Relaxed structures: I4/mcm TlInSe2(110) on P63/mmc WSe2(0001)

1 cell of TlInSe2(110) on 4 of WSe2(0001), with [1-11] along [11-20]; the film is strained by +0.1% and −3.9% in the plane and +1.9% along its normal. The learned potential PET-MAD placed the film on the substrate, for up to three pairs of terminations. DFT then relaxed up to 6 Å on each side of the interface, with the rest of the substrate held and the rest of the film rigid, and the same atoms of each slab alone.

The interface (8 In, 48 Se, 8 Tl and 16 W atoms), relaxed in r2SCAN+rVV10:
80
Lattice="6.5986 0 0 -3.2993 5.7146 0 0 0 64" pbc="T T F"
Se 1.656 0.946 7.609
Se 4.955 0.946 7.609
Se 0.006 3.803 7.609
Se 3.306 3.803 7.609
W 0.004 1.898 9.272
W 3.303 1.898 9.272
W -1.646 4.755 9.272
W 1.653 4.755 9.272
Se 1.653 0.945 10.933
Se 4.953 0.945 10.933
Se 0.004 3.803 10.933
Se 3.303 3.803 10.933
Se 0 1.905 14.249
Se 3.299 1.905 14.249
Se -1.65 4.762 14.249
Se 1.65 4.762 14.249
W 1.65 0.952 15.915
W 4.949 0.952 15.915
W 0 3.81 15.915
W 3.299 3.81 15.915
Se 0 1.905 17.581
Se 3.299 1.905 17.581
Se -1.65 4.762 17.581
Se 1.65 4.762 17.581
Se 1.65 0.952 20.79
Se 4.949 0.952 20.79
Se 0 3.81 20.79
Se 3.299 3.81 20.79
W 0 1.905 22.457
W 3.299 1.905 22.457
W -1.65 4.762 22.457
W 1.65 4.762 22.457
Se 1.65 0.952 24.123
Se 4.949 0.952 24.123
Se 0 3.81 24.123
Se 3.299 3.81 24.123
Se -0.001 1.915 27.425
Se 3.296 1.914 27.425
Se -1.653 4.767 27.43
Se 1.647 4.766 27.429
W 1.647 0.959 29.092
W 4.947 0.96 29.086
W -0.004 3.817 29.099
W 3.297 3.817 29.099
Se -0.006 1.907 30.756
Se 3.301 1.906 30.754
Se -1.653 4.773 30.768
Se 1.647 4.777 30.76
Tl 1.685 2.814 33.794
Se -1.611 2.819 34.273
Se 1.741 1.007 36.335
In 5.737 1.369 36.297
In -2.363 4.264 36.299
Se 1.634 4.626 36.328
Se -1.61 2.817 38.335
Tl 1.69 2.817 39.205
Tl 0.042 5.675 39.22
Se -3.259 5.676 40.096
In -0.765 1.398 42.119
Se 3.267 1.798 42.12
Se 0.116 3.841 42.12
In 4.148 4.243 42.119
Se -3.262 5.676 44.144
Tl 1.692 2.818 45.033
Tl 0.04 5.675 45.018
Se -1.609 2.819 45.909
Se 1.766 0.984 47.934
In 5.797 1.385 47.933
In -2.414 4.255 47.933
Se 1.618 4.655 47.934
Se -1.613 2.818 49.957
Tl 1.69 2.817 50.832
Tl 0.042 5.675 50.847
Se -3.258 5.677 51.739
Se 3.299 1.758 53.742
Se 0.086 3.88 53.743
In -0.694 1.423 53.777
In 4.08 4.217 53.773
Se -3.267 5.67 55.785
Tl 0.041 5.671 56.303

The strained slab of I4/mcm TlInSe2(110) alone (8 In, 16 Se and 8 Tl atoms), relaxed in r2SCAN+rVV10:
32
Lattice="6.5986 0 0 -3.2993 5.7146 0 0 0 35.84" pbc="T T F"
Tl 1.694 2.82 6.642
Se -1.615 2.815 7.16
Se 1.738 1.023 9.206
In 5.728 1.359 9.172
In -2.346 4.28 9.169
Se 1.646 4.615 9.205
Se -1.608 2.821 11.203
Tl 1.69 2.819 12.1
Tl 0.043 5.677 12.114
Se -3.258 5.678 12.99
In -0.764 1.4 15.014
Se 3.268 1.8 15.015
Se 0.117 3.843 15.015
In -2.45 4.245 15.014
Se -3.261 5.677 17.038
Tl 1.692 2.82 17.928
Tl 0.04 5.676 17.913
Se -1.609 2.821 18.804
Se 1.766 0.986 20.828
In -0.801 1.387 20.828
In -2.414 4.257 20.828
Se 1.618 4.657 20.828
Se -1.612 2.82 22.852
Tl 1.69 2.819 23.727
Tl 0.043 5.677 23.742
Se -3.258 5.679 24.634
Se 3.299 1.759 26.637
Se 0.087 3.882 26.638
In -0.694 1.425 26.672
In 4.081 4.219 26.668
Se -3.266 5.672 28.68
Tl 0.041 5.673 29.198
